Relaxed surfaces of Cs2LaF5 (Pnma)

Miller indices refer to the conventional cell with roughly a = 7.3 Å, b = 8.0 Å, c = 12.2 Å. A slab's termination, or an adsorbate's site, needn't be the most stable one. Unless it was free, the lattice is the bulk crystal's, which may come from another functional.

A (011) slab (16 Cs, 40 F and 8 La atoms), relaxed in r2SCAN:
64
Lattice="7.2497 0 0 0 14.448 0 0 0 28.5443" pbc="T T F"
F 0.892 6.048 8.36
F 2.733 13.272 8.36
F 2.804 2.355 8.527
F 0.82 9.579 8.527
F 6.04 0.7 8.597
Cs 3.635 5.169 8.59
F 4.834 7.924 8.597
Cs 7.24 12.393 8.59
La 3.899 0.52 9.348
La 6.976 7.744 9.348
Cs 0.194 3.28 9.655
Cs 3.431 10.504 9.655
F 6.049 5.905 10.487
F 4.826 13.129 10.487
F 4.846 2.216 10.884
F 6.029 9.44 10.884
F 2.56 0.743 11.318
F 2.637 4.558 11.289
F 1.064 7.967 11.318
F 0.988 11.782 11.289
Cs 3.93 7.202 12.107
Cs 6.944 14.426 12.107
La 3.255 2.743 12.62
La 0.37 9.967 12.62
F 0.923 2.632 12.664
F 2.702 9.856 12.664
Cs 0.26 5.525 13.11
Cs 3.365 12.749 13.11
F 4.659 4.452 13.616
F 6.215 11.676 13.616
F 4.509 1.122 13.77
F 6.366 8.346 13.77
F 2.741 6.618 14.774
F 0.884 13.842 14.774
F 2.591 3.287 14.928
F 1.034 10.511 14.928
Cs 6.99 2.214 15.434
Cs 3.885 9.438 15.434
La 3.995 4.997 15.924
F 6.327 5.108 15.88
La 6.88 12.221 15.924
F 4.548 12.332 15.88
Cs 3.32 0.538 16.437
Cs 0.305 7.762 16.437
F 4.689 6.997 17.226
F 6.185 14.221 17.226
F 4.613 3.182 17.255
F 6.261 10.406 17.255
F 2.404 5.524 17.661
F 1.221 12.748 17.661
F 1.201 1.835 18.057
F 2.424 9.059 18.057
Cs 7.055 4.46 18.89
Cs 3.819 11.684 18.89
La 3.351 7.219 19.197
La 0.274 14.443 19.197
F 1.209 7.04 19.948
F 2.416 14.264 19.948
Cs 3.615 2.571 19.954
F 4.445 5.385 20.017
Cs 0.01 9.795 19.954
F 6.429 12.609 20.017
F 6.358 1.692 20.184
F 4.517 8.916 20.184

A (011) slab (16 Cs, 40 F and 8 La atoms), relaxed in r2SCAN:
64
Lattice="7.2497 0 0 0 14.448 0 0 0 29.1372" pbc="T T F"
F 2.754 0.046 8.406
F 0.871 7.27 8.406
F 0.88 3.549 8.517
F 2.745 10.773 8.517
Cs 3.736 2.721 8.902
Cs 7.139 9.945 8.902
La 0.533 5.459 9.716
La 3.092 12.683 9.716
F 2.827 5.353 9.793
F 0.797 12.577 9.793
Cs 0.196 1.066 9.987
Cs 3.429 8.29 9.987
F 6.235 7.174 10.593
F 4.64 14.398 10.593
F 6.239 3.953 10.685
F 4.635 11.177 10.685
F 2.689 2.154 11.722
F 0.936 9.378 11.722
F 1.088 6.058 11.983
F 2.537 13.282 11.983
Cs 3.958 4.934 12.419
Cs 6.917 12.158 12.419
F 6.331 0.724 12.754
F 4.544 7.948 12.754
La 4.007 0.579 12.869
La 6.868 7.803 12.869
Cs 0.283 3.329 13.443
Cs 3.342 10.553 13.443
F 6.216 5.958 14.114
F 4.659 13.182 14.114
F 4.675 2.461 14.313
F 6.2 9.685 14.313
F 2.575 0.841 14.824
F 1.05 8.065 14.824
F 2.591 4.568 15.023
F 1.034 11.792 15.023
Cs 3.908 7.198 15.694
Cs 6.967 14.422 15.694
La 3.243 2.723 16.268
La 0.382 9.947 16.268
F 0.919 2.578 16.383
F 2.706 9.802 16.383
Cs 0.333 5.593 16.718
Cs 3.292 12.817 16.718
F 4.713 4.468 17.154
F 6.162 11.692 17.154
F 4.561 1.148 17.415
F 6.314 8.372 17.415
F 2.61 3.352 18.544
F 2.614 6.573 18.453
F 1.015 10.576 18.544
F 1.011 13.797 18.453
Cs 7.054 2.236 19.15
Cs 3.821 9.46 19.15
F 6.452 5.173 19.344
F 4.422 12.397 19.344
La 4.158 5.067 19.421
La 6.717 12.291 19.421
Cs 3.514 0.581 20.236
Cs 0.111 7.805 20.236
F 4.505 6.978 20.62
F 6.369 14.202 20.62
F 4.496 3.256 20.731
F 6.378 10.48 20.731

A (101) slab (16 Cs, 40 F and 8 La atoms), relaxed in r2SCAN:
64
Lattice="8.0071 0 0 0 14.0424 0 0 0 27.4168" pbc="T T F"
F 6.005 7.893 8.273
F 6.005 1.39 8.499
Cs 0.024 3.294 8.479
Cs 3.98 3.294 8.479
F 6.005 12.167 8.61
Cs 4.043 10.095 8.825
Cs 7.967 10.095 8.825
F 2.002 12.116 9.011
F 0.227 6.213 9.312
F 3.776 6.213 9.312
F 0.27 0.873 10.169
F 3.734 0.873 10.169
La 6.005 6.767 10.235
La 6.005 13.829 10.181
F 6.005 4.378 10.284
F 2.002 4.065 10.384
F 2.002 8.695 10.723
La 2.002 6.365 10.935
F 6.005 9.025 10.868
La 2.002 13.38 10.925
F 4.257 12.38 11.065
F 7.754 12.38 11.065
F 4.226 6.794 11.912
F 7.784 6.794 11.912
F 6.005 0.752 12.343
Cs 0 3.038 12.476
Cs 4.004 3.038 12.476
F 2.002 0.888 12.697
F 2.002 12.03 12.829
Cs 0.011 9.845 12.901
Cs 3.993 9.845 12.901
F 2.002 5.312 13.009
F 6.005 4.058 14.408
Cs 4.014 13.568 14.516
Cs 7.996 13.568 14.516
F 6.005 11.383 14.587
F 6.005 8.482 14.72
Cs 0 6.333 14.941
Cs 4.003 6.333 14.941
F 2.002 8.619 15.074
F 0.223 2.576 15.505
F 3.781 2.576 15.505
F 0.253 11.033 16.352
F 3.75 11.033 16.352
F 2.002 0.346 16.549
La 6.005 3.006 16.482
La 6.005 10.033 16.492
F 6.005 0.676 16.693
F 6.005 5.306 17.033
F 2.002 4.993 17.133
La 2.002 2.603 17.182
F 4.273 8.497 17.248
F 7.737 8.497 17.248
La 2.002 9.584 17.236
F 4.231 3.158 18.105
F 7.78 3.158 18.105
F 6.005 11.298 18.406
Cs 0.04 13.318 18.591
Cs 3.964 13.318 18.591
F 2.002 11.247 18.807
Cs 4.027 6.077 18.938
Cs 7.983 6.077 18.938
F 2.002 7.981 18.918
F 2.002 1.477 19.143

A (001) slab (8 Cs, 20 F and 4 La atoms), relaxed in r2SCAN:
32
Lattice="7.2497 0 0 0 8.0071 0 0 0 26.8164" pbc="T T F"
F 2.458 6.005 8.258
Cs 0.368 4.008 8.526
Cs 0.368 8.003 8.526
F 2.462 2.002 8.622
F 4.778 4.262 9.669
F 4.778 7.749 9.669
F 6.371 2.002 10.159
La 4.009 2.002 10.338
La 3.28 6.005 10.403
F 0.911 6.005 10.627
F 2.576 0.234 11.198
F 2.576 3.769 11.198
F 4.521 6.005 12.404
Cs 6.946 -0.001 12.475
Cs 6.946 4.004 12.475
F 4.648 2.002 12.572
F 1.024 2.002 14.245
Cs 3.322 -0.001 14.341
Cs 3.322 4.004 14.341
F 0.896 6.005 14.412
F 6.201 0.234 15.618
F 6.201 3.769 15.618
F 4.536 6.005 16.189
La 6.905 6.005 16.414
La 0.384 2.002 16.479
F 2.746 2.002 16.657
F 1.153 4.262 17.147
F 1.153 7.749 17.147
F 6.087 2.002 18.194
Cs 3.993 4.008 18.29
Cs 3.993 8.003 18.29
F 6.083 6.005 18.559

A (111) slab (24 Cs, 60 F and 12 La atoms), relaxed in r2SCAN:
96
Lattice="10.8015 0 0 4.8658 13.1724 0 0 0 31.5048" pbc="T T F"
F 10.011 2.255 8.417
F 8.122 5.2 8.892
Cs 2.914 6.417 9.05
F 11.452 8.233 9.301
Cs 5.055 12.878 9.345
F 10.13 11.482 9.431
F 14.142 9.431 9.734
Cs 8.496 8.045 9.786
Cs 5.648 1.223 9.884
La 9.576 3.817 9.958
F 12.924 12.406 10.008
F 6.231 9.959 10.131
La 11.943 10.322 10.17
F 3.847 3.867 10.292
F 2.677 1.052 10.426
F 11.836 4.573 10.352
F 7.856 2.81 11.13
F 10.778 2.279 11.488
Cs 6.137 5.221 11.52
F 9.221 5.578 11.494
La 2.308 2.914 11.746
F 10.351 9.653 11.712
F 3.842 7.236 11.773
La 4.703 9.438 11.765
Cs 8.135 11.673 11.791
F 13.194 10.169 12.217
F 5.063 11.706 12.166
F 6.778 8.216 12.34
Cs 11.548 7.009 12.399
Cs 8.67 0.353 12.688
F 5.606 0.127 13.028
F 4.385 3.25 13.064
F 2.673 1.178 13.419
F 12.267 4.253 13.493
Cs 9.152 4.12 14.012
F 5.107 9.347 14.155
F 6.734 5.884 14.31
Cs 11.112 10.601 14.405
F 9.441 7.252 14.602
La 4.735 1.517 14.713
La 7.183 8.132 14.733
F 8.026 10.317 14.662
Cs 3.684 5.884 14.758
Cs 5.728 12.349 15.025
F 12.202 7.782 15.148
F 7.012 2.225 15.226
F 9.788 1.552 15.316
F 13.507 12.057 15.395
F 4.3 3.324 16.11
F 3.153 0.657 16.189
F 10.795 13.157 16.278
F 5.605 7.6 16.357
Cs 1.278 3.033 16.48
Cs 14.123 9.498 16.747
La 8.206 0.693 16.792
F 9.781 5.065 16.843
La 10.624 7.25 16.771
F 8.366 8.13 16.903
Cs 6.694 4.78 17.1
F 11.073 9.497 17.194
F 12.7 6.035 17.35
Cs 8.654 11.261 17.493
F 5.54 11.129 18.011
F 10.268 1.031 18.086
F 13.422 12.132 18.441
F 7.335 2.083 18.477
Cs 4.271 1.856 18.817
Cs 6.259 8.373 19.106
F 11.029 7.166 19.164
F 1.942 3.676 19.339
F 4.613 5.213 19.288
Cs 9.672 3.709 19.713
La 2.302 5.944 19.74
F 3.163 8.146 19.732
F 7.456 5.729 19.793
La 4.698 12.468 19.759
F 8.586 9.804 20.01
Cs 11.669 10.161 19.985
F 7.029 13.103 20.016
F 9.951 12.572 20.375
F 10.264 1.158 21.079
F 5.971 10.808 21.153
F 13.96 11.515 21.213
La 5.863 5.06 21.335
F 11.576 5.423 21.374
F 4.882 2.976 21.497
La 8.231 11.565 21.546
Cs 7.293 0.987 21.621
Cs 9.311 7.337 21.719
F 3.665 5.951 21.771
F 7.677 3.9 22.074
Cs 1.951 2.503 22.16
F 6.355 7.149 22.204
Cs 4.091 8.965 22.455
F 9.685 10.182 22.613
F 7.796 13.127 23.088
